Relaxed point defects in KNb3O8 (P21/m)

Each is one defect in a periodic cell, named by the atoms that it adds and removes. Nearby atoms may have rearranged, and its site needn't be the most stable one. Unless it was free, the lattice is the bulk crystal's, which may come from another functional.

F in place of one O atom (FK6Nb18O47, atomic moments summing to 0.9 μB), loosely relaxed in r2SCAN:
72
Lattice="-6.4913 0 7.9458 -5.3272 8.9473 0.141 -9.4903 0 -7.5227" pbc="T T T"
Nb -12.662 4.92 -5.908
Nb -12.681 8.486 -5.901
O -11.837 6.708 -5.366
O -14.472 8.097 -5.35
O -6.744 0.677 -4.858
O -12.052 0.662 -4.701
O -12.029 3.8 -4.72
K -9.898 2.193 -4.28
K -10.203 6.642 -2.969
K -15.576 6.68 -2.827
F -8.132 5.044 -2.452
O -13.44 5.125 -2.354
O -13.443 8.258 -2.366
O -5.622 3.633 -1.953
O -5.657 0.834 -1.915
O -8.315 2.218 -1.893
O -11.008 0.851 -1.75
O -13.62 2.238 -1.718
O -10.994 3.642 -1.721
O -16.331 3.603 -1.6
Nb -2.127 0.423 -1.446
Nb -7.473 0.443 -1.344
Nb -12.808 0.455 -1.17
Nb -7.327 3.832 -1.162
Nb -12.805 4.012 -1.165
Nb -4.788 2.187 -0.735
Nb -10.205 2.228 -0.536
Nb -15.524 2.23 -0.359
O -4.365 6.702 -0.159
O -9.708 6.689 -0.035
O -3.695 0.76 0.074
O -3.67 3.681 0.056
O -15.03 6.696 0.133
O -8.983 0.761 0.168
O -6.376 2.41 0.212
O -8.97 3.649 0.227
O -7.02 5.271 0.188
O -14.323 0.765 0.335
O -14.33 3.707 0.348
O -7.004 8.211 0.266
O -12.327 5.248 0.386
O -12.299 8.197 0.372
O -17.634 5.236 0.522
O -17.644 8.18 0.52
O -11.618 2.226 0.574
O -16.955 2.235 0.725
Nb -5.778 6.692 0.952
Nb -11.108 6.71 1.083
Nb -16.443 6.726 1.243
Nb -8.51 4.928 1.74
Nb -8.491 8.477 1.776
Nb -13.843 4.95 1.89
Nb -13.822 8.505 1.877
O -4.973 5.295 2.164
O -10.307 5.326 2.307
O -7.687 6.703 2.303
O -10.306 8.084 2.305
O -13.02 6.728 2.436
O -15.627 8.121 2.442
O -15.635 5.358 2.481
O -7.854 0.696 2.9
O -7.862 3.819 2.925
O -13.207 3.846 3.088
K -5.72 2.283 3.435
K -11.081 2.234 3.466
K -11.382 6.708 4.839
O -9.253 5.129 5.313
O -9.277 8.285 5.306
O -14.535 8.222 5.457
O -6.833 0.85 5.932
O -9.485 2.216 5.941
Nb -8.627 4.014 6.504
